Relaxed surfaces of Fe10Al6B (P-31m)

Miller indices refer to the conventional cell with roughly a = 7.0 Å, c = 4.8 Å. A slab's termination, or an adsorbate's site, needn't be the most stable one. Unless it was free, the lattice is the bulk crystal's, which may come from another functional.

A (0001) slab with N added as an adsorbate (Al12B2Fe20N, net moment 48 μB), relaxed in r2SCAN with the first 18 atoms held:
35
Lattice="7.1126 0 0 -3.5563 6.1597 0 0 0 23.6264" pbc="T T F"
Fe 3.556 2.053 5.871
Al -1.269 2.559 6.831
Al 1.975 3.781 6.831
Al -0.705 5.979 6.831
Fe 5.372 0.146 7.17
Fe 0.997 1.435 7.17
Fe 4.3 4.579 7.17
Fe 3.556 2.053 8.116
Fe 0 4.106 8.143
B 0 0 8.204
Al 1.449 2.517 9.383
Al -2.101 3.646 9.383
Al 0.652 6.156 9.383
Fe 1.625 0 9.472
Fe -0.813 1.407 9.472
Fe 2.744 4.752 9.472
Fe 0 4.106 10.549
Fe 3.556 2.053 10.577
Fe -2.742 4.75 11.64
Fe 5.494 0.017 11.658
Fe 0.843 1.435 11.651
Al 2.103 3.66 11.727
Al -1.447 2.517 11.757
Al -0.656 6.135 11.768
B 0.052 0.023 12.892
Fe 3.51 2.018 12.94
Fe 0.009 4.098 13.042
Fe -0.679 1.552 13.944
Fe 2.641 4.767 13.875
Fe -1.79 6.042 14.109
Al 4.809 3.523 14.206
Al 1.571 2.469 14.278
Al 4.381 0.267 14.437
Fe -0.197 4.1 15.345
N -0.565 5.838 15.521
